Relaxed surfaces of ZrAl8C7 (R-3m)

Miller indices refer to the conventional cell with roughly a = 3.3 Å, c = 57.8 Å. A slab's termination, or an adsorbate's site, needn't be the most stable one. Unless it was free, the lattice is the bulk crystal's, which may come from another functional.

A (0001) slab with Cl added as an adsorbate (Al24C21ClZr3), relaxed in RPBE with the first 36 atoms held:
49
Lattice="0 5.8479 0 -5.0644 2.9239 0 0 0 32.6291" pbc="T T F"
Al 0 0 6.349
Al -1.688 2.924 6.349
Al -3.376 5.848 6.349
C -3.376 1.949 6.539
C 0 1.949 6.539
C -1.688 4.873 6.539
Al -3.376 1.949 8.523
Al 0 1.949 8.523
Al -1.688 4.873 8.523
C 0 0 9.457
C -1.688 2.924 9.457
C -3.376 5.848 9.457
Zr -1.688 0.975 10.843
Zr -3.376 3.899 10.843
Zr 0 3.899 10.843
C -3.376 1.949 12.229
C 0 1.949 12.229
C -1.688 4.873 12.229
Al 0 0 13.16
Al -1.688 2.924 13.16
Al -3.376 5.848 13.16
C 0 0 15.113
C -1.688 2.924 15.113
C -3.376 5.848 15.113
Al -3.376 1.949 15.435
Al 0 1.949 15.435
Al -1.688 4.873 15.435
Al 0 0 17.302
Al -1.688 2.924 17.302
Al -3.376 5.848 17.302
C -3.376 1.949 17.643
C 0 1.949 17.643
C -1.688 4.873 17.643
Al -3.376 1.949 19.582
Al 0 1.949 19.582
Al -1.688 4.873 19.582
C 0 0 20.561
C -1.688 2.924 20.568
C -3.376 5.848 20.568
Al -1.664 0.96 21.604
Al -3.401 3.885 21.604
Al 0 3.927 21.604
C -1.673 0.966 23.563
C -3.391 3.89 23.563
C 0 3.916 23.563
Al -1.688 2.924 23.861
Al -3.376 5.848 23.861
Al 0 0 24.262
Cl 0 0 26.44

A (0001) slab with Cl added as an adsorbate (Al24C21ClZr3), relaxed in RPBE with the first 36 atoms held:
49
Lattice="0 5.8479 0 -5.0644 2.9239 0 0 0 32.6291" pbc="T T F"
Al 0 0 6.351
Al -1.688 2.924 6.351
Al -3.376 5.848 6.351
C -1.688 0.975 6.556
C -3.376 3.899 6.556
C 0 3.899 6.556
Al -1.688 0.975 8.525
Al -3.376 3.899 8.525
Al 0 3.899 8.525
C 0 0 9.538
C -1.688 2.924 9.538
C -3.376 5.848 9.538
Al -3.376 1.949 10.547
Al 0 1.949 10.547
Al -1.688 4.873 10.547
C -3.376 1.949 12.486
C 0 1.949 12.486
C -1.688 4.873 12.486
Al 0 0 12.827
Al -1.688 2.924 12.827
Al -3.376 5.848 12.827
Al -3.376 1.949 14.694
Al 0 1.949 14.694
Al -1.688 4.873 14.694
C 0 0 15.016
C -1.688 2.924 15.016
C -3.376 5.848 15.016
Al 0 0 16.969
Al -1.688 2.924 16.969
Al -3.376 5.848 16.969
C -3.376 1.949 17.9
C 0 1.949 17.9
C -1.688 4.873 17.9
Zr -1.688 0.975 19.286
Zr -3.376 3.899 19.286
Zr 0 3.899 19.286
C 0 0 20.637
C -1.688 2.924 20.649
C -3.376 5.848 20.649
Al 0 1.921 21.613
Al -3.401 1.964 21.613
Al -1.663 4.888 21.613
C 0 1.933 23.58
C -3.391 1.958 23.58
C -1.674 4.882 23.58
Al -1.688 2.924 23.859
Al -3.376 5.848 23.859
Al 0 0 24.258
Cl -0.001 0 26.439
